Relaxed structures from a DFT study of the aqueous cleavage of the Si-O bond of Si(OH)-O at a corner of the cage Si4O6, whose other corners bear H (a cluster model of SiO2) by HF; 3 further explicit waters

They can include metastable forms and fragments. Learned potentials proposed many of the starting structures.

The reactants' complex (1 F, 11 H, 10 O and 4 Si atoms, singlet), relaxed in B3LYP-D4 in a continuum of water:
26
pbc="F F F"
O -1.924 -1.174 -0.644
Si -1.317 0.031 0.169
O -0.268 -0.367 1.406
Si 0.33 0.851 2.371
O 1.057 1.896 1.31
Si 0.149 2.496 0.059
O -1.172 3.184 0.784
Si -2.085 2.246 1.805
O -1.005 1.66 2.922
O -2.499 0.925 0.899
O -0.441 1.145 -0.714
F -0.86 -2.991 -1.887
O 1.316 0.124 -2.71
O 1.436 -2.329 -1.84
O 1.865 -2.157 0.726
H -1.46 -1.939 -1.165
H 1.211 0.371 3.425
H 0.879 3.394 -0.824
H -3.218 2.945 2.391
H 0.409 -2.663 -1.888
H 0.964 0.177 -3.613
H 0.629 0.523 -2.139
H 1.438 -1.381 -2.201
H 1.659 -2.272 -0.852
H 1.828 -3.024 1.161
H 1.078 -1.672 1.048

The products' complex (1 F, 11 H, 10 O and 4 Si atoms, singlet), relaxed in B3LYP-D4 in a continuum of water:
26
pbc="F F F"
O 1.178 1.36 -1.283
Si 0.497 2.094 -0.032
O -1.099 1.765 0.113
Si -1.899 1.003 1.341
O -1.004 1.349 2.693
Si 0.588 0.892 2.683
O 0.568 -0.724 2.395
Si -0.512 -1.642 1.54
O -1.748 -0.617 1.133
O 0.194 -2.234 0.204
O 1.226 1.651 1.362
F 0.657 3.679 -0.173
O 2.357 -1.119 -0.75
O -0.274 0.478 -3.194
O -1.203 -1.871 -2.226
H 2.073 -0.197 -0.938
H -3.287 1.432 1.431
H 1.305 1.234 3.903
H -1.043 -2.733 2.356
H -0.76 -2.047 -1.368
H 3.062 -1.038 -0.088
H 1.051 -1.823 -0.141
H 0.615 1.034 -2.075
H 0.23 0.282 -3.998
H -2.147 -1.808 -2.011
H -0.624 -0.398 -2.875

An intermediate (1 F, 11 H, 10 O and 4 Si atoms, singlet), relaxed in B3LYP-D4 in a continuum of water:
26
pbc="F F F"
O -1.075 1.116 -1.205
Si -0.497 0.619 0.3
O 0.726 -0.568 0.412
Si 1.838 -0.534 1.625
O 2.735 0.842 1.406
Si 1.846 2.253 1.316
O 1.092 2.357 2.801
Si 0.04 1.116 3.124
O 0.975 -0.26 3.017
O -1.001 1.035 1.863
O 0.672 1.967 0.237
F -1.709 -0.592 0.245
O -2.864 -2.137 -1.68
O 1.007 -1.901 -2.051
O -1.11 -0.806 -2.979
H -0.607 1.9 -1.533
H 2.653 -1.741 1.689
H 2.689 3.414 1.045
H -0.614 1.249 4.42
H -2.628 -1.646 -0.864
H -3.792 -1.916 -1.86
H -1.865 -1.393 -2.599
H 1.021 -1.49 -1.156
H 1.833 -1.623 -2.477
H -0.231 -1.278 -2.711
H -1.135 0.018 -2.387
